Relaxed structures from a DFT study of a single Cu adatom on Cu(111) with Mn in a quarter of its top layer

They can include metastable forms and reference structures, such as a clean host or a free molecule. Learned potentials proposed many of the starting structures, and made any amorphous part.

A clean slab (Cu60Mn4, net moment 18 μB), relaxed in r2SCAN+rVV10 with the first 32 atoms held:
64
Lattice="10.0709 0 0 5.0354 8.7217 0 0 0 21.7" pbc="T T F"
Cu 1.259 0.727 2
Cu 3.777 0.727 2
Cu 6.294 0.727 2
Cu 8.812 0.727 2
Cu 2.518 2.907 2
Cu 5.035 2.907 2
Cu 7.553 2.907 2
Cu 10.071 2.907 2
Cu 3.777 5.088 2
Cu 6.294 5.088 2
Cu 8.812 5.088 2
Cu 11.33 5.088 2
Cu 5.035 7.268 2
Cu 7.553 7.268 2
Cu 10.071 7.268 2
Cu 12.589 7.268 2
Cu 2.518 1.454 4.056
Cu 5.035 1.454 4.056
Cu 7.553 1.454 4.056
Cu 10.071 1.454 4.056
Cu 3.777 3.634 4.056
Cu 6.294 3.634 4.056
Cu 8.812 3.634 4.056
Cu 11.33 3.634 4.056
Cu 5.035 5.814 4.056
Cu 7.553 5.814 4.056
Cu 10.071 5.814 4.056
Cu 12.589 5.814 4.056
Cu 6.294 7.995 4.056
Cu 8.812 7.995 4.056
Cu 11.33 7.995 4.056
Cu 13.848 7.995 4.056
Cu 0.008 0.005 6.099
Cu 2.51 0.005 6.099
Cu 5.043 0.005 6.099
Cu 7.545 0.005 6.099
Cu 1.259 2.171 6.099
Cu 3.777 2.18 6.075
Cu 6.294 2.171 6.099
Cu 8.812 2.18 6.075
Cu 2.526 4.365 6.099
Cu 5.027 4.365 6.099
Cu 7.561 4.365 6.099
Cu 10.063 4.365 6.099
Cu 3.777 6.532 6.099
Cu 6.294 6.541 6.075
Cu 8.812 6.532 6.099
Cu 11.33 6.541 6.075
Cu 3.777 0.732 8.114
Cu 8.812 0.732 8.114
Cu 2.523 2.904 8.114
Cu 5.031 2.904 8.114
Cu 7.558 2.904 8.114
Cu 10.066 2.904 8.114
Cu 6.294 5.093 8.114
Cu 11.33 5.093 8.114
Cu 5.04 7.265 8.114
Cu 7.548 7.265 8.114
Cu 10.076 7.265 8.114
Cu 12.584 7.265 8.114
Mn 1.259 0.727 8.4
Mn 6.294 0.727 8.4
Mn 3.777 5.088 8.4
Mn 8.812 5.088 8.4

A clean slab (Cu60Mn4, net moment 16.9 μB), relaxed in PBEsol with the first 32 atoms held:
64
Lattice="10.08 0 0 5.04 8.7295 0 0 0 21.7195" pbc="T T F"
Cu 1.26 0.727 2.002
Cu 3.78 0.727 2.002
Cu 6.3 0.727 2.002
Cu 8.82 0.727 2.002
Cu 2.52 2.91 2.002
Cu 5.04 2.91 2.002
Cu 7.56 2.91 2.002
Cu 10.08 2.91 2.002
Cu 3.78 5.092 2.002
Cu 6.3 5.092 2.002
Cu 8.82 5.092 2.002
Cu 11.34 5.092 2.002
Cu 5.04 7.275 2.002
Cu 7.56 7.275 2.002
Cu 10.08 7.275 2.002
Cu 12.6 7.275 2.002
Cu 2.52 1.455 4.059
Cu 5.04 1.455 4.059
Cu 7.56 1.455 4.059
Cu 10.08 1.455 4.059
Cu 3.78 3.637 4.059
Cu 6.3 3.637 4.059
Cu 8.82 3.637 4.059
Cu 11.34 3.637 4.059
Cu 5.04 5.82 4.059
Cu 7.56 5.82 4.059
Cu 10.08 5.82 4.059
Cu 12.6 5.82 4.059
Cu 6.3 8.002 4.059
Cu 8.82 8.002 4.059
Cu 11.34 8.002 4.059
Cu 13.86 8.002 4.059
Cu 0.004 0.002 6.101
Cu 2.516 0.002 6.101
Cu 5.044 0.002 6.101
Cu 7.556 0.002 6.101
Cu 1.26 2.178 6.101
Cu 3.78 2.182 6.093
Cu 6.3 2.178 6.101
Cu 8.82 2.182 6.093
Cu 2.524 4.367 6.101
Cu 5.036 4.367 6.101
Cu 7.564 4.367 6.101
Cu 10.076 4.367 6.101
Cu 3.78 6.542 6.101
Cu 6.3 6.547 6.093
Cu 8.82 6.542 6.101
Cu 11.34 6.547 6.093
Cu 3.78 0.731 8.139
Cu 8.82 0.731 8.139
Cu 2.523 2.908 8.139
Cu 5.037 2.908 8.139
Cu 7.563 2.908 8.139
Cu 10.077 2.908 8.139
Cu 6.3 5.096 8.139
Cu 11.34 5.096 8.139
Cu 5.043 7.273 8.139
Cu 7.557 7.273 8.139
Cu 10.083 7.273 8.139
Cu 12.597 7.273 8.139
Mn 1.26 0.727 8.265
Mn 6.3 0.727 8.265
Mn 3.78 5.092 8.265
Mn 8.82 5.092 8.265

A clean slab (Cu60Mn4, net moment 17.4 μB), relaxed in RPBE with the first 32 atoms held:
64
Lattice="10.3891 0 0 5.1946 8.9972 0 0 0 22.3857" pbc="T T F"
Cu 1.299 0.75 2.063
Cu 3.896 0.75 2.063
Cu 6.493 0.75 2.063
Cu 9.091 0.75 2.063
Cu 2.597 2.999 2.063
Cu 5.194 2.999 2.063
Cu 7.792 2.999 2.063
Cu 10.389 2.999 2.063
Cu 3.896 5.248 2.063
Cu 6.493 5.248 2.063
Cu 9.091 5.248 2.063
Cu 11.688 5.248 2.063
Cu 5.195 7.498 2.063
Cu 7.792 7.498 2.063
Cu 10.389 7.498 2.063
Cu 12.986 7.498 2.063
Cu 2.597 1.5 4.184
Cu 5.195 1.5 4.184
Cu 7.792 1.5 4.184
Cu 10.389 1.5 4.184
Cu 3.896 3.749 4.184
Cu 6.493 3.749 4.184
Cu 9.091 3.749 4.184
Cu 11.688 3.749 4.184
Cu 5.195 5.998 4.184
Cu 7.792 5.998 4.184
Cu 10.389 5.998 4.184
Cu 12.986 5.998 4.184
Cu 6.493 8.248 4.184
Cu 9.091 8.248 4.184
Cu 11.688 8.248 4.184
Cu 14.285 8.248 4.184
Cu 0.005 0.003 6.282
Cu 2.592 0.003 6.282
Cu 5.199 0.003 6.282
Cu 7.787 0.003 6.282
Cu 1.299 2.244 6.282
Cu 3.896 2.249 6.274
Cu 6.493 2.244 6.282
Cu 9.091 2.249 6.274
Cu 2.602 4.501 6.282
Cu 5.19 4.501 6.282
Cu 7.797 4.501 6.282
Cu 10.384 4.501 6.282
Cu 3.896 6.742 6.282
Cu 6.493 6.748 6.274
Cu 9.091 6.742 6.282
Cu 11.688 6.748 6.274
Cu 3.896 0.754 8.382
Cu 9.091 0.754 8.382
Cu 2.601 2.997 8.382
Cu 5.191 2.997 8.382
Cu 7.796 2.997 8.382
Cu 10.385 2.997 8.382
Cu 6.493 5.253 8.382
Cu 11.688 5.253 8.382
Cu 5.198 7.495 8.382
Cu 7.788 7.495 8.382
Cu 10.393 7.495 8.382
Cu 12.983 7.495 8.382
Mn 1.299 0.75 8.526
Mn 6.493 0.75 8.526
Mn 3.896 5.248 8.526
Mn 9.091 5.248 8.526
